Relaxed structures from a DFT study of these cases:
- Ga on In's site with added H near the interface of amorphous HfO2 on amorphous In2O3
- Ga on In's site near the interface of amorphous HfO2 on amorphous In2O3

They can include metastable forms and reference structures, such as a clean host or a free molecule. Learned potentials proposed many of the starting structures, and made any amorphous part.

A periodic cell (GaHHf40In51O158, charge +1), relaxed in r2SCAN:
251
Lattice="11 0 0 0 11 0 0 0 26.2338" pbc="T T T"
O 10.907 9.51 0.024
Hf 7.73 8.197 0.204
O 5.888 9.508 0.224
Hf 5.555 5.536 0.302
O 9.537 7.166 0.25
O 0.008 4.599 0.409
In 9.857 0.262 0.615
O 1.097 0.836 0.579
In 1.812 5.732 0.625
O 3.89 6.527 0.569
O 7.754 0.908 0.732
O 2.739 3.71 0.998
O 2.848 9.671 1.154
In 5.758 0.376 1.37
In 0.783 2.93 1.416
In 4.421 8.344 1.5
O 3.802 1.293 1.582
O 6.52 7.28 1.683
O 8.707 9.372 1.65
O 9.936 2.007 1.882
In 10.729 8.35 1.919
In 7.956 2.883 2.022
O 5.597 4.661 2.08
O 1.5 7.258 2.142
In 2.165 0.159 2.473
O 6.118 2.051 2.628
In 4.213 3.106 2.669
O 1.01 4.74 2.894
O 5.65 10.122 3.144
O 0.244 10.176 3.087
O 8.221 4.694 3.162
O 1.381 1.949 3.295
In 7.529 9.147 3.313
In 6.405 6.011 3.478
O 4.324 7.465 3.459
In 10.169 5.354 3.629
O 9.961 7.456 3.727
In 2.396 6.446 3.821
In 10.313 1.423 3.915
O 8.283 1.958 4.041
O 3.513 4.543 4.153
In 6.356 0.93 4.515
O 2.735 10.509 4.482
O 4.31 2.028 4.588
O 7.138 7.613 4.57
In 1.611 3.589 4.651
O 10.447 3.431 4.806
In 4.322 9.033 4.918
O 7.961 10.423 4.877
In 0.854 9.564 5.049
In 8.229 3.647 5.332
O 2.296 8.02 5.344
O 6.37 5.057 5.412
O 1.29 5.563 5.563
O 10.784 0.442 5.677
O 9.221 5.481 5.715
In 8.935 7.505 5.677
In 4.794 3.707 5.785
In 3.238 0.852 6.083
O 6.684 2.44 6.119
O 5.174 10.767 6.057
O 1.849 2.522 6.443
O 10.389 8.841 6.456
In 9.065 10.558 6.599
O 4.71 7.963 6.699
In 10.78 4.769 6.953
In 2.62 6.666 7.024
O 4.165 5.157 7.239
In 5.988 6.297 7.184
O 7.592 7.792 7.336
O 4.251 2.306 7.419
O 9.698 2.95 7.459
O 1.926 10.813 7.539
In 0.374 1.495 7.553
In 6.038 1.288 7.714
O 7.494 10.78 7.949
O 1.562 4.897 8.126
In 5.89 9.221 8.07
O 10.268 6.39 8.212
O 10.206 10.955 8.4
In 2.958 3.494 8.498
In 0.41 9.108 8.547
O 7.333 5.051 8.592
O 1.804 7.584 8.685
O 4.72 10.886 8.848
In 8.489 6.916 9.024
O 5.618 7.384 9.156
In 8.678 3.269 9.313
O 1.547 2.044 9.398
In 2.69 0.196 9.525
O 6.641 2.247 9.518
In 0.735 5.903 9.74
O 9.635 8.687 9.706
In 8.713 10.627 9.95
O 10.346 4.27 10.007
In 6.011 4.405 10.106
O 4.037 4.045 10.167
O 6.752 9.63 10.209
O 1.359 9.868 10.392
In 5.73 0.507 10.649
O 9.31 1.621 10.664
Ga 6.116 7.731 10.871
In 0.344 2.809 11.115
O 7.916 7.11 11.079
O 3.758 0.669 11.287
O 7.706 4.028 11.307
O 0.401 7.052 11.441
O 1.613 4.644 11.457
O 5.684 5.966 11.621
In 9.644 8.156 11.817
In 1.822 8.608 11.946
In 3.622 5.165 11.96
H 4.773 9.397 12.148
O 8.827 10.079 12.129
O 3.27 7.195 12.274
O 6.677 0.791 12.422
In 8.172 2.317 12.409
O 5.505 8.807 12.404
In 7.709 5.611 12.672
O 1.117 1.651 12.778
In 3.23 1.876 12.859
O 10.174 3.62 12.858
O 4.476 3.477 13.007
In 0.217 5.462 12.972
O 0.129 8.945 13.316
O 9.421 6.697 13.372
O 3.111 9.373 13.493
In 7.06 10.015 13.516
In 10.208 10.754 13.633
O 9.264 1.52 14.039
O 7.119 3.161 14.11
Hf 4.23 7.765 14.116
O 4.023 5.71 14.181
O 1.466 4.089 14.251
Hf 0.135 2.649 14.543
O 6.746 5.67 14.463
O 3.801 1.018 14.655
Hf 5.342 4.106 14.781
O 0.737 6.455 14.821
O 6.076 8.238 14.81
O 8.8 9.367 14.756
In 2.292 10.547 14.944
O 6.919 0.286 15.248
O 0.499 0.574 15.164
Hf 10.441 7.955 15.221
Hf 2.417 5.436 15.523
Hf 7.966 2.213 15.682
O 9.646 3.623 15.653
O 1.127 8.965 15.76
O 3.543 3.743 15.923
O 3.269 7.338 15.929
O 9.043 6.533 16.154
Hf 6.984 6.877 16.15
Hf 4.949 0.658 16.34
O 5.917 2.638 16.319
O 3.783 9.939 16.414
O 9.243 0.85 16.646
O 0.941 2.53 16.577
O 5.624 5.407 16.618
Hf 8.168 10.125 16.645
O 9.881 8.997 17.014
Hf 9.331 4.813 17.263
O 7.074 8.533 17.314
Hf 2.387 8.61 17.304
O 1.891 5.131 17.423
Hf 0.157 0.91 17.459
O 8.026 3.294 17.511
O 6.393 0.049 17.643
O 3.639 1.257 17.731
Hf 2.597 3.141 17.694
Hf 6.23 4.104 17.987
O 1.36 10.369 18.017
O 0.821 7.473 18.104
O 7.588 5.727 18.185
O 4.405 3.57 18.563
O 10.63 4.536 18.721
O 8.548 10.17 18.839
O 10.047 1.614 19.046
O 1.47 1.716 18.98
Hf 10.267 8.652 19.001
Hf 6.527 9.717 19.12
O 3.177 9.033 19.202
Hf 2.91 0.16 19.416
Hf 1.28 5.861 19.353
O 5.843 7.893 19.472
O 2.127 3.918 19.668
O 3.223 6.253 19.657
O 9.052 7.324 19.798
O 4.935 10.721 19.947
Hf 0.21 3.01 20.138
O 6.173 4.518 20.082
Hf 7.164 6.452 20.192
Hf 8.942 0.595 20.429
O 10.571 10.054 20.399
Hf 4.108 3.735 20.537
O 7.218 1.826 20.597
O 0.49 7.566 20.594
Hf 4.053 7.702 20.57
O 3.686 1.753 20.772
O 7.199 10.278 21.035
O 0.295 5.002 21.161
O 2 10.775 21.246
O 9.577 2.537 21.336
O 8.468 5.195 21.261
Hf 5.632 0.825 21.536
O 5.509 6.654 21.554
Hf 7.481 3.531 21.808
Hf 9.905 6.604 21.845
Hf 0.906 9.169 21.836
O 1.096 2.538 21.983
O 3.21 4.76 22.007
O 7.845 7.633 21.971
O 5.391 2.903 22.14
O 2.795 8.082 22.097
O 9.278 0.197 22.386
O 10.039 8.587 22.67
O 4.275 10.983 22.744
Hf 2.49 1.123 22.835
Hf 8.051 9.602 22.886
Hf 1.327 4.506 23.018
O 6.508 4.8 23.214
O 0.648 6.519 23.201
Hf 10.241 1.838 23.274
Hf 6.558 6.813 23.386
O 6.796 0.342 23.513
O 8.216 2.799 23.497
Hf 4.474 4.428 23.619
O 6.183 8.849 23.622
O 0.808 0.614 23.75
O 3.022 2.856 23.831
O 9.194 6.328 23.874
O 1.197 9.062 23.885
O 10.756 3.714 23.992
O 4.626 6.446 24.042
Hf 2.672 7.33 24.066
O 2.513 5.261 24.509
Hf 5.058 10.33 24.531
Hf 10.495 7.912 24.706
O 8.605 9.062 24.804
O 3.138 0.45 24.874
O 3.572 8.937 24.934
O 9.393 1.167 25.019
Hf 7.46 1.806 25.094
In 9.419 4.81 25.339
O 6.926 6.587 25.447
O 4.997 3.912 25.517
O 5.506 1.163 25.57
O 1.301 7.381 25.635
Hf 1.841 10.091 25.627
In 3.565 2.264 25.878
O 7.876 3.626 26.185

A periodic cell (GaHHf40In51O158, charge +1), relaxed in r2SCAN:
251
Lattice="11 0 0 0 11 0 0 0 26.2338" pbc="T T T"
O 10.91 9.498 0.032
Hf 7.734 8.194 0.219
O 5.877 9.496 0.243
Hf 5.512 5.504 0.27
O 9.535 7.169 0.27
O 10.996 4.579 0.415
In 9.857 0.242 0.614
O 1.108 0.831 0.571
In 1.785 5.724 0.646
O 3.865 6.51 0.58
O 7.758 0.881 0.734
O 2.74 3.698 0.995
O 2.834 9.665 1.154
In 5.761 0.362 1.382
In 0.789 2.91 1.403
In 4.402 8.33 1.488
O 3.806 1.28 1.59
O 8.683 9.361 1.693
O 6.538 7.334 1.76
O 9.941 1.987 1.873
In 10.691 8.35 1.933
In 7.967 2.855 2.021
O 5.592 4.65 2.056
O 1.457 7.266 2.145
In 2.162 0.15 2.472
O 6.128 2.042 2.636
In 4.22 3.08 2.678
O 1.03 4.759 2.902
O 8.272 4.683 3.089
O 0.208 10.204 3.092
O 5.625 10.134 3.188
O 1.392 1.949 3.287
In 7.455 9.064 3.329
In 6.518 5.921 3.44
O 4.258 7.478 3.444
In 10.175 5.349 3.644
In 2.375 6.433 3.808
O 9.932 7.458 3.755
In 10.323 1.387 3.89
O 8.287 1.922 4.062
O 3.523 4.484 4.172
In 6.361 0.894 4.536
O 2.683 10.525 4.507
O 4.359 1.942 4.619
O 7.096 7.529 4.627
In 1.597 3.581 4.658
O 10.446 3.408 4.761
In 4.24 9.013 4.899
O 7.881 10.347 4.925
In 0.795 9.564 5.051
O 2.237 8.025 5.319
In 8.319 3.549 5.441
O 6.427 4.934 5.367
O 1.296 5.552 5.574
O 10.729 0.451 5.697
O 9.229 5.475 5.724
In 8.918 7.505 5.71
In 4.813 3.648 5.788
In 3.222 0.826 6.125
O 6.724 2.338 6.176
O 5.093 10.62 6.173
O 1.851 2.53 6.452
O 10.327 8.876 6.475
In 8.989 10.573 6.634
O 4.636 7.849 6.676
In 10.797 4.867 7.02
In 6.043 6.274 7.021
In 2.655 6.68 7.002
O 4.223 5.135 7.232
O 4.247 2.285 7.424
O 9.651 3.049 7.426
O 7.501 7.819 7.362
In 0.344 1.54 7.534
O 1.895 10.843 7.598
In 6.046 1.329 7.842
In 5.692 9.285 7.968
O 7.42 10.723 8.048
O 1.615 4.969 8.147
O 10.259 6.478 8.245
O 10.146 0.047 8.395
In 2.975 3.514 8.496
O 7.286 5.191 8.57
O 1.762 7.672 8.576
In 0.391 9.201 8.55
In 8.476 7.019 9.048
O 4.724 10.982 8.996
In 8.679 3.403 9.328
O 1.512 2.1 9.369
O 5.403 7.809 9.413
In 2.669 0.271 9.593
O 6.668 2.384 9.553
O 9.615 8.789 9.712
In 0.828 6.012 9.758
O 10.399 4.361 9.952
In 8.688 10.758 9.979
In 6.018 4.535 10.115
O 4.07 4.005 10.168
H 3.745 7.347 10.316
O 1.356 9.906 10.433
O 9.331 1.767 10.647
O 6.791 9.962 10.701
In 5.628 0.753 10.823
O 3.092 7.061 10.991
Ga 6.165 8.107 11.044
In 0.327 2.852 11.069
O 7.885 7.257 11.065
O 3.638 0.932 11.348
O 7.748 4.24 11.31
O 1.605 4.633 11.508
O 0.376 7.07 11.486
O 5.626 6.029 11.614
In 9.651 8.23 11.833
In 3.627 5.17 11.916
In 1.893 8.549 11.891
O 9.044 10.245 12.081
In 8.268 2.57 12.441
O 6.74 1.132 12.484
O 0.966 1.561 12.739
In 7.53 5.827 12.717
O 10.19 3.618 12.857
O 5.939 8.588 12.854
In 3.065 2.041 12.998
In 0.139 5.455 12.962
O 4.484 3.508 13.079
O 0.215 8.997 13.315
In 7.217 10.243 13.289
O 9.356 6.742 13.362
In 10.48 10.943 13.398
O 3.196 8.883 13.489
O 9.259 1.537 14.037
O 3.8 5.862 13.981
O 7.226 3.546 14.205
O 1.518 3.97 14.222
Hf 4.693 7.717 14.342
O 6.345 6.121 14.428
O 3.718 0.862 14.563
Hf 0.133 2.623 14.607
O 8.767 9.329 14.684
Hf 5.32 4.202 14.807
O 0.668 6.403 14.777
In 2.314 10.289 14.79
O 0.586 0.512 15.143
O 6.922 0.342 15.164
Hf 10.405 8.009 15.186
Hf 2.361 5.492 15.499
Hf 7.951 2.201 15.631
O 6.054 8.429 15.569
O 9.691 3.616 15.666
O 1.179 8.824 15.754
O 3.554 3.82 15.894
O 3.396 7.197 16.103
O 5.893 2.593 16.244
O 9.071 6.497 16.163
Hf 4.912 0.584 16.257
Hf 7.056 6.885 16.401
O 3.717 9.886 16.368
Hf 8.114 10.079 16.534
O 9.203 0.81 16.61
O 0.927 2.468 16.59
O 5.717 5.324 16.653
O 9.942 9.102 16.953
Hf 9.36 4.762 17.274
Hf 2.424 8.537 17.325
Hf 0.143 0.812 17.433
O 1.808 5.082 17.387
O 8.043 3.228 17.485
O 6.315 10.814 17.515
O 7.479 8.404 17.636
O 3.649 1.226 17.664
Hf 2.59 3.122 17.665
Hf 6.259 4.01 18.014
O 1.361 10.31 18.04
O 0.784 7.449 18.111
O 7.625 5.653 18.235
O 4.411 3.51 18.543
O 10.62 4.491 18.749
O 8.567 10.266 18.831
O 10.078 1.582 19.033
O 1.495 1.676 18.953
Hf 10.225 8.646 18.96
Hf 6.594 9.672 19.129
O 3.202 9.007 19.215
Hf 1.259 5.838 19.346
Hf 2.924 0.132 19.386
O 5.83 7.865 19.477
O 2.135 3.889 19.637
O 3.207 6.231 19.624
O 9.071 7.295 19.841
O 4.97 10.732 19.895
Hf 0.234 2.962 20.123
O 6.161 4.491 20.085
Hf 7.167 6.433 20.22
Hf 8.961 0.585 20.425
O 10.563 10.008 20.389
Hf 4.105 3.701 20.519
O 7.223 1.81 20.578
O 0.497 7.536 20.601
Hf 4.046 7.658 20.57
O 3.687 1.722 20.765
O 7.204 10.257 21.052
O 0.308 4.974 21.158
O 2.008 10.743 21.23
O 9.594 2.512 21.329
O 8.463 5.168 21.277
Hf 5.631 0.797 21.505
O 5.513 6.628 21.576
Hf 7.482 3.502 21.813
Hf 9.91 6.584 21.84
Hf 0.903 9.14 21.821
O 1.108 2.505 21.979
O 3.214 4.736 21.986
O 7.84 7.61 21.981
O 5.393 2.878 22.129
O 2.798 8.043 22.105
O 9.295 0.169 22.39
O 10.038 8.56 22.675
O 4.293 10.95 22.732
Hf 2.502 1.091 22.82
Hf 8.058 9.584 22.894
Hf 1.326 4.482 23.008
O 6.515 4.768 23.23
O 0.626 6.484 23.213
Hf 10.252 1.806 23.27
Hf 6.58 6.782 23.413
O 6.811 0.309 23.533
O 8.225 2.764 23.492
Hf 4.473 4.401 23.6
O 6.195 8.815 23.649
O 0.825 0.585 23.753
O 3.029 2.827 23.819
O 9.161 6.311 23.891
O 1.197 9.031 23.883
O 10.762 3.686 23.989
O 4.645 6.409 24.08
Hf 2.675 7.307 24.072
O 2.521 5.237 24.487
Hf 5.066 10.311 24.531
Hf 10.492 7.887 24.711
O 8.613 9.053 24.82
O 3.152 0.425 24.864
O 3.574 8.914 24.944
O 9.404 1.147 25.02
Hf 7.465 1.773 25.091
In 9.415 4.767 25.326
O 4.985 3.877 25.504
O 6.913 6.575 25.496
O 5.508 1.141 25.578
O 1.296 7.352 25.632
Hf 1.838 10.079 25.612
In 3.558 2.239 25.874
O 7.877 3.589 26.175

A periodic cell (GaHHf40In51O158, charge +1), relaxed in r2SCAN:
251
Lattice="11 0 0 0 11 0 0 0 26.2338" pbc="T T T"
O 10.904 9.514 0.022
Hf 7.723 8.197 0.215
O 5.878 9.518 0.222
Hf 5.502 5.564 0.28
O 9.53 7.181 0.27
O 10.978 4.6 0.411
In 9.843 0.257 0.627
O 1.087 0.851 0.566
O 3.843 6.555 0.576
O 7.744 0.903 0.735
In 1.774 5.74 0.683
O 2.722 3.721 0.99
O 2.834 9.696 1.143
In 5.743 0.39 1.367
In 0.769 2.926 1.391
In 4.398 8.367 1.511
O 3.792 1.312 1.577
O 6.483 7.308 1.682
O 8.692 9.386 1.654
O 9.92 2.013 1.877
In 10.716 8.373 1.923
In 7.943 2.898 2.017
O 5.573 4.686 2.057
O 1.497 7.307 2.159
In 2.154 0.178 2.465
O 6.108 2.068 2.622
In 4.204 3.127 2.66
O 1.006 4.781 2.87
O 8.203 4.717 3.14
O 5.62 10.144 3.141
O 0.225 10.207 3.078
O 1.369 1.974 3.279
In 7.496 9.175 3.307
In 6.391 6.024 3.465
O 4.309 7.493 3.474
In 10.15 5.37 3.602
O 9.956 7.471 3.72
In 2.387 6.481 3.834
In 10.299 1.452 3.908
O 8.269 1.994 4.047
O 3.507 4.567 4.145
In 6.338 0.96 4.519
O 2.716 10.538 4.476
O 4.301 2.054 4.584
In 1.605 3.617 4.629
O 7.124 7.629 4.553
O 10.445 3.465 4.782
In 4.304 9.059 4.934
O 7.936 10.453 4.866
In 0.837 9.596 5.042
In 8.216 3.671 5.343
O 6.36 5.08 5.405
O 2.282 8.057 5.354
O 1.297 5.589 5.555
O 10.759 0.47 5.667
O 9.209 5.507 5.693
In 8.923 7.531 5.655
In 4.783 3.732 5.785
In 3.221 0.88 6.074
O 6.668 2.459 6.129
O 5.148 10.788 6.059
O 1.833 2.548 6.422
O 10.37 8.871 6.442
In 9.039 10.578 6.59
O 4.686 7.985 6.726
In 10.776 4.814 6.928
In 2.623 6.699 7.027
O 4.164 5.185 7.24
In 5.981 6.33 7.183
O 7.571 7.836 7.303
O 4.228 2.328 7.418
O 9.682 3.005 7.439
In 0.348 1.537 7.527
O 1.899 10.837 7.53
In 6.018 1.316 7.734
O 7.47 10.796 7.946
O 1.551 4.927 8.116
In 5.865 9.255 8.099
O 10.255 6.422 8.19
O 10.185 0.007 8.378
In 2.939 3.518 8.498
In 0.416 9.159 8.529
O 7.327 5.096 8.567
O 1.793 7.618 8.676
O 4.697 10.916 8.867
In 8.477 6.981 8.986
O 5.662 7.458 9.217
In 8.672 3.32 9.297
O 1.505 2.082 9.374
In 2.663 0.239 9.511
O 6.634 2.288 9.512
In 0.723 5.938 9.72
O 9.647 8.743 9.668
In 8.703 10.689 9.934
O 10.325 4.334 10.027
O 4.032 4.104 10.139
In 6.01 4.427 10.072
O 6.748 9.733 10.27
O 1.368 9.89 10.397
O 9.328 1.685 10.643
In 5.662 0.541 10.701
O 7.952 7.218 11.011
Ga 6.115 7.862 10.952
In 0.308 2.825 11.095
O 3.69 0.844 11.239
O 7.715 4.054 11.285
O 0.453 7.075 11.431
O 1.613 4.623 11.465
O 5.728 5.95 11.619
In 9.711 8.215 11.776
In 1.896 8.621 11.929
In 3.639 5.151 11.954
O 8.935 10.16 12.076
O 3.327 7.177 12.234
O 6.723 0.873 12.392
In 8.207 2.377 12.419
In 7.722 5.745 12.493
O 5.788 8.629 12.62
O 0.993 1.587 12.782
In 3.112 1.874 12.898
O 10.156 3.633 12.874
In 0.224 5.467 12.947
O 4.411 3.44 13.017
O 9.437 6.725 13.314
O 0.172 8.968 13.304
In 7.135 10.061 13.379
O 3.125 9.364 13.507
In 10.325 10.827 13.545
Hf 4.329 7.79 14.026
O 9.253 1.511 14.058
O 7.082 3.122 14.162
O 1.476 4.055 14.242
O 4.132 5.701 14.204
O 7.035 5.546 14.477
Hf 0.105 2.665 14.577
O 3.769 1.017 14.668
H 7.668 4.823 14.652
O 8.804 9.354 14.713
Hf 5.243 3.995 14.803
O 0.738 6.439 14.793
In 2.285 10.501 14.957
O 6.015 8.017 15.086
O 6.908 0.23 15.212
O 0.518 0.585 15.195
Hf 10.431 7.959 15.192
Hf 2.427 5.463 15.511
O 9.584 3.625 15.643
Hf 7.941 2.135 15.705
O 1.111 8.94 15.768
O 3.524 3.707 15.908
O 3.244 7.32 15.914
O 9.073 6.492 16.183
Hf 4.932 0.6 16.335
Hf 7.006 6.854 16.313
O 5.896 2.558 16.355
O 3.766 9.909 16.43
O 0.882 2.553 16.612
O 5.689 5.289 16.569
Hf 8.165 10.078 16.603
O 9.231 0.801 16.655
O 9.879 8.974 16.997
Hf 9.332 4.774 17.293
Hf 2.383 8.563 17.298
O 1.906 5.12 17.405
O 7.189 8.477 17.444
Hf 0.15 0.881 17.463
O 8.03 3.234 17.533
O 6.391 10.965 17.608
O 3.626 1.237 17.721
Hf 2.575 3.117 17.701
Hf 6.237 4.033 18.008
O 1.352 10.341 18.022
O 0.808 7.448 18.112
O 7.581 5.673 18.221
O 4.391 3.555 18.556
O 10.641 4.516 18.73
O 8.568 10.177 18.842
O 10.049 1.602 19.049
O 1.472 1.691 18.98
Hf 10.255 8.636 18.996
Hf 6.555 9.691 19.134
O 3.171 9.004 19.208
Hf 2.91 0.126 19.41
Hf 1.279 5.846 19.357
O 5.833 7.874 19.491
O 2.124 3.899 19.661
O 3.221 6.235 19.658
O 9.04 7.309 19.805
O 4.944 10.706 19.931
Hf 0.214 2.986 20.146
O 6.158 4.492 20.097
Hf 7.151 6.432 20.226
Hf 8.951 0.575 20.432
O 10.573 10.03 20.404
Hf 4.105 3.71 20.537
O 7.22 1.807 20.59
O 0.484 7.543 20.6
Hf 4.043 7.683 20.583
O 3.685 1.729 20.771
O 7.204 10.26 21.044
O 0.298 4.982 21.163
O 2.003 10.749 21.247
O 9.581 2.516 21.343
O 8.467 5.17 21.264
Hf 5.631 0.804 21.531
O 5.499 6.638 21.58
Hf 7.481 3.506 21.813
Hf 9.903 6.586 21.849
Hf 0.903 9.146 21.841
O 1.099 2.513 21.984
O 3.213 4.742 21.998
O 7.84 7.61 21.977
O 5.393 2.877 22.144
O 2.787 8.052 22.115
O 9.284 0.176 22.392
O 10.032 8.567 22.674
O 4.277 10.958 22.737
Hf 2.499 1.105 22.829
Hf 8.049 9.588 22.893
Hf 1.328 4.491 23.019
O 6.509 4.783 23.214
O 0.627 6.493 23.21
Hf 10.245 1.813 23.28
Hf 6.572 6.795 23.41
O 6.797 0.324 23.513
O 8.225 2.785 23.502
Hf 4.473 4.417 23.616
O 6.182 8.83 23.629
O 0.82 0.588 23.758
O 3.019 2.846 23.822
O 9.169 6.314 23.881
O 1.187 9.036 23.895
O 10.763 3.689 23.995
O 4.644 6.426 24.094
Hf 2.667 7.315 24.093
O 2.521 5.248 24.49
Hf 5.057 10.319 24.535
Hf 10.485 7.896 24.718
O 8.598 9.05 24.809
O 3.146 0.451 24.866
O 3.56 8.936 24.939
O 9.392 1.143 25.02
Hf 7.459 1.789 25.095
In 9.407 4.777 25.318
O 4.985 3.91 25.518
O 6.932 6.574 25.468
O 5.501 1.164 25.562
O 1.279 7.346 25.642
Hf 1.828 10.109 25.609
In 3.558 2.27 25.873
O 7.878 3.599 26.174

A periodic cell (GaHHf40In51O158, charge +3), relaxed in HSE06:
251
Lattice="11 0 0 0 11 0 0 0 26.2338" pbc="T T T"
O 10.874 9.521 0.035
O 9.52 7.2 0.328
Hf 7.713 8.135 0.275
O 5.784 9.464 0.323
Hf 5.569 5.527 0.36
O 10.966 4.562 0.465
In 9.814 0.244 0.642
O 1.055 0.878 0.556
O 3.856 6.452 0.552
O 7.74 0.859 0.744
In 1.77 5.693 0.655
O 2.717 3.689 0.992
O 2.732 9.777 1.1
In 4.165 8.335 1.329
In 5.751 0.359 1.424
In 0.775 2.882 1.354
O 3.82 1.32 1.626
O 6.551 7.118 1.651
O 8.65 9.357 1.733
O 9.917 1.977 1.904
In 10.735 8.385 1.919
In 7.969 2.873 2.044
O 5.626 4.616 2.122
O 1.534 7.343 2.06
In 2.138 0.215 2.46
O 6.164 2.035 2.661
In 4.254 3.099 2.715
O 1.092 4.888 2.914
O 8.34 4.711 3.047
O 0.233 10.237 3.09
O 1.389 2.026 3.263
O 4.206 7.65 3.33
O 5.684 10.267 3.317
In 6.63 5.919 3.431
In 7.486 9.232 3.395
In 10.205 5.387 3.604
In 2.391 6.535 3.758
O 10.111 7.498 3.78
In 10.343 1.504 3.92
O 8.311 2.03 4.142
O 3.575 4.538 4.187
O 7.224 7.574 4.5
O 2.707 10.634 4.516
In 6.412 1.006 4.606
In 1.649 3.672 4.619
O 4.436 2.028 4.686
O 10.505 3.504 4.762
In 4.251 9.118 4.819
In 0.837 9.655 5.027
O 7.896 10.426 5.053
O 2.271 8.107 5.308
O 6.498 5.007 5.407
In 8.37 3.629 5.521
O 1.392 5.635 5.586
In 9.016 7.603 5.636
O 10.747 0.54 5.693
O 9.283 5.572 5.696
In 4.878 3.726 5.828
In 3.274 0.926 6.138
O 5.11 10.686 6.212
O 6.771 2.392 6.283
O 1.931 2.635 6.407
O 10.437 8.975 6.51
O 4.702 7.899 6.563
In 9.04 10.643 6.701
In 2.78 6.706 6.889
In 10.854 5.066 6.976
In 6.129 6.382 7.061
O 4.29 5.209 7.239
O 7.635 7.975 7.203
O 9.751 3.248 7.427
In 0.394 1.724 7.454
O 4.265 2.351 7.528
O 1.938 10.969 7.598
In 5.794 9.4 7.781
In 6.089 1.476 8.021
O 1.654 5.139 8.169
O 10.227 0.25 8.35
O 10.262 6.584 8.325
O 7.488 10.835 8.264
In 3.036 3.685 8.534
O 1.947 7.813 8.536
In 0.445 9.378 8.498
O 7.34 5.367 8.6
In 8.391 7.265 9.046
O 4.785 0.011 9.097
O 5.872 7.844 9.123
H 2.611 7.95 9.242
O 1.515 2.286 9.337
In 8.725 3.598 9.286
O 6.835 2.692 9.479
In 2.662 0.49 9.552
O 9.677 8.994 9.639
In 0.706 5.976 9.788
In 8.901 10.995 9.974
O 10.383 4.42 10.107
In 6.078 4.619 10.14
O 4.09 4.332 10.168
O 1.452 9.994 10.307
O 9.403 1.915 10.66
Ga 5.294 7.907 10.854
O 3.43 7.526 10.964
In 5.332 0.433 11.072
In 0.348 2.883 11.124
O 8.057 7.336 11.079
O 3.497 1.224 11.358
O 7.705 4.38 11.442
O 0.505 7.178 11.432
O 1.639 4.763 11.541
O 5.641 6.222 11.611
O 5.83 9.5 11.628
In 9.745 8.3 11.746
In 1.95 8.705 11.843
In 3.614 5.477 11.921
O 8.952 10.254 11.976
O 6.891 1.031 12.156
In 8.245 2.643 12.406
In 7.564 6.085 12.674
O 0.954 1.62 12.774
O 10.208 3.701 12.912
In 0.156 5.531 12.942
In 2.989 2.33 13.09
O 4.423 3.808 13.125
O 0.251 9.09 13.222
In 7.185 10.222 13.215
O 9.47 6.878 13.396
O 3.159 9.2 13.447
In 10.276 10.867 13.529
O 6.121 8.455 13.913
O 9.235 1.565 13.989
O 3.589 6.297 13.957
O 7.134 3.221 14.182
O 1.607 3.91 14.208
O 6.613 5.848 14.505
O 3.678 1.013 14.571
Hf 0.108 2.636 14.569
O 8.868 9.417 14.614
Hf 4.208 8.076 14.72
Hf 5.451 4.127 14.837
O 0.676 6.345 14.807
In 2.209 10.499 14.784
O 6.908 0.264 15.096
Hf 10.424 7.954 15.145
O 0.478 0.55 15.164
O 6.271 8.39 15.355
Hf 2.383 5.437 15.499
Hf 7.964 2.102 15.662
O 9.639 3.523 15.687
O 1.201 8.847 15.676
O 3.602 3.838 15.905
O 3.809 9.714 16.067
Hf 4.914 0.615 16.218
O 9.114 6.373 16.186
O 5.899 2.51 16.294
O 3.344 7.139 16.339
Hf 7.135 6.682 16.395
Hf 8.097 9.995 16.502
O 9.196 0.71 16.608
O 0.938 2.485 16.576
O 5.718 5.229 16.687
O 9.847 8.913 16.924
Hf 9.366 4.655 17.313
Hf 0.131 0.861 17.441
O 1.778 5.036 17.377
Hf 2.275 8.55 17.387
O 8.028 3.143 17.521
O 7.248 8.351 17.481
O 6.294 10.794 17.464
O 3.585 1.093 17.596
Hf 2.591 3.119 17.67
O 1.324 10.328 17.98
Hf 6.259 3.924 18.065
O 0.758 7.432 18.107
O 7.636 5.576 18.23
O 4.424 3.346 18.578
O 10.629 4.436 18.773
O 8.53 10.164 18.791
O 1.501 1.68 18.95
O 10.066 1.555 19.04
Hf 10.153 8.598 18.976
Hf 6.545 9.662 19.105
O 3.199 9.059 19.167
Hf 2.919 0.144 19.435
Hf 1.245 5.797 19.358
O 5.819 7.868 19.494
O 2.153 3.883 19.636
O 3.154 6.288 19.595
O 8.964 7.302 19.825
O 4.973 10.74 19.907
O 6.124 4.468 20.094
Hf 0.234 2.93 20.158
Hf 7.122 6.411 20.26
Hf 8.95 0.54 20.437
O 10.527 9.979 20.369
O 7.223 1.79 20.604
Hf 4.11 3.64 20.553
O 0.41 7.5 20.569
Hf 4.015 7.679 20.56
O 3.653 1.678 20.817
O 7.213 10.229 21.034
O 0.297 4.921 21.156
O 1.957 10.722 21.241
O 9.607 2.436 21.346
O 8.453 5.13 21.262
O 5.45 6.635 21.544
Hf 5.66 0.757 21.558
Hf 7.457 3.486 21.847
Hf 0.857 9.102 21.82
Hf 9.892 6.535 21.873
O 1.109 2.471 21.995
O 3.211 4.699 21.978
O 7.806 7.54 22.03
O 5.392 2.833 22.142
O 2.744 8.069 22.07
O 9.291 0.12 22.399
O 9.997 8.511 22.674
O 4.271 10.92 22.743
Hf 2.517 1.086 22.826
Hf 8.035 9.549 22.911
Hf 1.334 4.45 23.004
O 0.687 6.476 23.124
O 6.46 4.792 23.186
Hf 10.246 1.764 23.291
Hf 6.447 6.813 23.414
O 6.781 0.312 23.514
O 8.231 2.77 23.517
Hf 4.435 4.411 23.639
O 6.139 8.845 23.625
O 0.845 0.567 23.806
O 3.029 2.825 23.826
O 9.288 6.24 23.937
O 1.13 9.014 23.887
O 10.789 3.63 24.008
O 4.543 6.447 24.008
Hf 2.59 7.299 24.055
O 2.503 5.218 24.477
Hf 5.019 10.306 24.56
Hf 10.447 7.868 24.738
O 8.552 8.99 24.821
O 3.167 0.472 24.872
O 9.38 1.109 25.025
O 3.487 8.931 24.962
Hf 7.455 1.759 25.112
In 9.44 4.679 25.319
O 6.883 6.576 25.427
O 5.012 3.906 25.525
Hf 1.752 10.187 25.539
O 5.512 1.117 25.606
O 1.217 7.258 25.608
In 3.601 2.272 25.895
O 7.893 3.559 26.194
